Relaxed surfaces of Sr6Sn2NF (Fm-3m)

Miller indices refer to the conventional cell with roughly a = 10.5 Å. A slab's termination, or an adsorbate's site, needn't be the most stable one. Unless it was free, the lattice is the bulk crystal's, which may come from another functional.

A (111) slab (6 F, 6 N, 12 Sn and 36 Sr atoms), relaxed in r2SCAN+rVV10:
60
Lattice="7.3416 0 0 0 12.716 0 0 0 33.3831" pbc="T T F"
F 0 4.235 8.076
Sr 0 2.137 9.177
Sr 1.814 5.289 9.18
Sr 5.528 5.289 9.18
Sr 3.671 8.449 9.333
Sr 1.81 11.67 9.348
Sr 5.532 11.67 9.348
Sn 3.671 2.06 9.371
Sn 0 8.534 9.36
N 3.671 6.377 10.592
N 0 12.698 10.626
Sr 1.765 1.065 12.143
Sr 5.576 1.065 12.143
Sr 3.671 4.295 12.077
Sr 1.879 7.35 12.139
Sr 5.463 7.35 12.139
Sn 0 4.244 12.211
Sn 3.671 10.591 12.2
Sr 0 10.666 12.198
F 3.671 2.12 13.712
F 0 8.475 13.717
Sn 0 0 15.189
Sr 1.784 3.226 15.232
Sr 5.558 3.226 15.232
Sn 3.671 6.36 15.186
Sr 3.671 12.646 15.223
Sr 0 6.296 15.255
Sr 1.895 9.553 15.251
Sr 5.447 9.553 15.251
N 0 4.239 16.692
N 3.671 10.597 16.692
Sr 0 2.182 18.128
Sr 1.895 11.641 18.132
Sr 5.447 11.641 18.132
Sn 3.671 2.117 18.198
Sr 1.784 5.251 18.151
Sr 5.558 5.251 18.151
Sn 0 8.477 18.194
Sr 3.671 8.547 18.16
F 0 0.002 19.666
F 3.671 6.357 19.672
Sr 1.879 1.127 21.244
Sr 5.463 1.127 21.244
Sn 0 4.233 21.172
Sr 1.765 7.412 21.24
Sr 5.576 7.412 21.24
Sr 0 10.527 21.185
Sn 3.671 10.603 21.183
Sr 3.671 4.182 21.306
N 3.671 2.1 22.791
N 0 8.495 22.757
Sn 3.671 6.418 24.012
Sr 1.81 9.524 24.035
Sr 5.532 9.524 24.035
Sn 0 12.66 24.024
Sr 3.671 0.028 24.051
Sr 1.814 3.188 24.203
Sr 5.528 3.188 24.203
Sr 0 6.341 24.206
F 0 4.242 25.307

A (111) slab (3 F, 3 N, 6 Sn and 18 Sr atoms), relaxed in r2SCAN+rVV10 with the first 15 atoms held:
30
Lattice="7.3416 0 0 -3.6708 6.358 0 0 0 31.8845" pbc="T T F"
Sr 1.778 1.027 12.149
Sr 5.563 1.027 12.149
Sr 3.671 4.305 12.149
Sn 0 4.239 12.196
F 3.671 2.119 13.694
Sn 0 0 15.193
Sr -1.778 3.212 15.24
Sr 1.778 3.212 15.24
Sr 0 6.292 15.24
N 0 4.239 16.692
Sr 0 2.185 18.144
Sr -1.778 5.265 18.144
Sr 1.778 5.265 18.144
Sn 3.671 2.119 18.19
F 0 0 19.689
F 0 4.239 8.13
Sr 0 2.138 9.239
Sr -1.819 5.289 9.239
Sr 1.819 5.289 9.239
Sn 3.671 2.119 9.435
N 0 0 10.651
Sr 1.891 1.092 21.222
Sr 5.45 1.092 21.222
Sn 0 4.239 21.243
Sr 3.671 4.174 21.222
N 3.671 2.119 22.787
Sn 0 0 24.042
Sr 3.671 0.029 24.113
Sr 1.86 3.164 24.113
Sr 5.481 3.164 24.113

A (110) slab (3 F, 3 N, 6 Sn and 18 Sr atoms), relaxed in r2SCAN+rVV10:
30
Lattice="7.3416 0 0 0 10.3825 0 0 0 26.2982" pbc="T T F"
Sr 1.935 0 7.89
Sr 5.406 0 7.89
N 0 0 9.328
Sr 0 2.673 9.515
Sr 0 7.71 9.515
Sn 3.671 2.423 9.592
Sn 3.671 7.96 9.592
F 0 5.191 9.775
Sr 1.751 0 11.305
Sr 5.591 0 11.305
Sr 1.945 5.191 11.3
Sr 5.397 5.191 11.3
F 3.671 0 13.149
Sn 0 2.583 13.149
Sr 3.671 2.685 13.149
N 3.671 5.191 13.149
Sr 3.671 7.698 13.149
Sn 0 7.8 13.149
Sr 1.751 0 14.993
Sr 5.591 0 14.993
Sr 1.945 5.191 14.998
Sr 5.397 5.191 14.998
F 0 5.191 16.524
Sn 3.671 2.423 16.706
Sn 3.671 7.96 16.706
Sr 0 2.673 16.784
Sr 0 7.71 16.784
N 0 0 16.97
Sr 1.935 0 18.408
Sr 5.406 0 18.408

A (331) slab (5 F, 5 N, 10 Sn and 30 Sr atoms), relaxed in r2SCAN+rVV10 with the first 19 atoms held:
50
Lattice="7.3416 0 0 3.6708 16.0006 0 0 0 28.3894" pbc="T T F"
Sr 3.671 3.447 12.39
Sn 7.342 3.369 12.408
Sr 5.563 11.382 12.464
Sr 9.12 11.382 12.464
F 3.671 0.842 13.004
Sr 1.892 6.303 13.544
Sr 5.449 6.303 13.544
Sr 7.342 14.238 13.618
Sn 3.671 14.316 13.599
N 7.342 11.79 14.195
Sr 1.778 1.276 14.846
Sr 5.563 1.276 14.846
Sn 3.671 9.263 14.79
Sr 7.342 9.342 14.772
F 7.342 6.737 15.386
Sr 5.563 12.198 15.926
Sr 9.12 12.198 15.926
Sr 7.342 4.132 16
Sn 3.671 4.211 15.981
Sr 5.613 15.606 7.903
Sr 9.07 15.606 7.903
F 7.342 4.886 8.636
Sr 7.342 2.546 8.838
Sn 3.671 2.404 8.99
N 3.671 15.906 9.294
Sr 1.809 5.509 10.067
Sr 5.532 5.509 10.067
Sr 3.671 13.372 10.073
Sn 7.342 13.663 10.107
F 3.671 11.022 10.931
Sr 1.745 0.396 11.223
Sr 5.597 0.396 11.223
Sr 3.671 8.491 11.307
Sn 7.342 8.296 11.443
N 3.671 5.942 11.759
N 7.342 1.645 16.678
Sn 7.342 15.334 17.013
Sr 1.912 7.228 17.143
Sr 5.429 7.228 17.143
Sr 3.671 15.06 17.11
F 3.671 12.554 17.476
Sr 1.816 2.071 18.25
Sr 5.526 2.071 18.25
Sn 7.342 9.891 18.316
Sr 3.671 10.219 18.346
N 3.671 7.611 19.077
Sr 3.671 5.143 19.439
Sn 7.342 5.095 19.431
Sr 5.595 7.96 20.528
Sr 9.089 7.96 20.528

A (221) slab (6 F, 6 N, 12 Sn and 36 Sr atoms), relaxed in r2SCAN+rVV10 with the first 24 atoms held:
60
Lattice="7.3416 0 0 0 22.0247 0 0 0 27.4592" pbc="T T F"
Sn 0 3.671 12.026
Sr 3.671 3.747 11.999
Sn 3.671 14.683 12.026
Sr 0 14.607 12.053
Sr 1.892 6.711 12.837
Sr 5.449 6.711 12.837
F 3.671 1.224 12.891
N 0 12.236 12.891
Sr 1.892 17.761 12.945
Sr 5.449 17.761 12.945
Sr 0 9.865 13.73
Sn 3.671 9.789 13.756
Sr 3.671 20.725 13.783
Sn 0 20.801 13.756
F 0 7.342 14.622
Sr 1.778 12.829 14.568
Sr 5.563 12.829 14.568
N 3.671 18.354 14.622
Sr 1.778 1.854 14.676
Sr 5.563 1.854 14.676
Sr 0 4.818 15.514
Sn 3.671 4.894 15.487
Sn 0 15.907 15.487
Sr 3.671 15.983 15.46
Sr 1.937 21.434 7.939
Sr 5.405 21.434 7.939
F 0 4.742 8.106
Sr 0 2.433 8.507
Sn 3.671 2.323 8.727
N 0 21.903 9.301
Sr 1.806 5.498 9.472
Sr 5.535 5.498 9.472
F 3.671 10.875 9.842
Sr 3.671 8.561 10.332
Sr 0 19.448 10.328
Sn 3.671 19.79 10.388
Sn 0 8.473 10.517
Sr 1.745 0.592 11.144
Sr 5.597 0.592 11.144
N 3.671 6.102 11.111
Sr 1.855 11.585 11.196
Sr 5.487 11.585 11.196
F 0 17.26 11.462
F 3.671 13.347 16.077
Sr 1.851 18.943 16.217
Sr 5.491 18.943 16.217
Sr 1.917 8.04 16.32
Sr 5.425 8.04 16.32
N 0 2.411 16.466
Sr 0 0.033 17.129
Sn 3.671 0.054 17.109
Sn 0 10.775 17.212
Sr 3.671 11.171 17.209
Sr 1.813 3.063 17.999
Sr 5.529 3.063 17.999
N 3.671 8.609 18.207
Sn 0 6.124 18.822
Sr 3.671 6.218 18.844
Sr 1.751 9.12 19.617
Sr 5.59 9.12 19.617
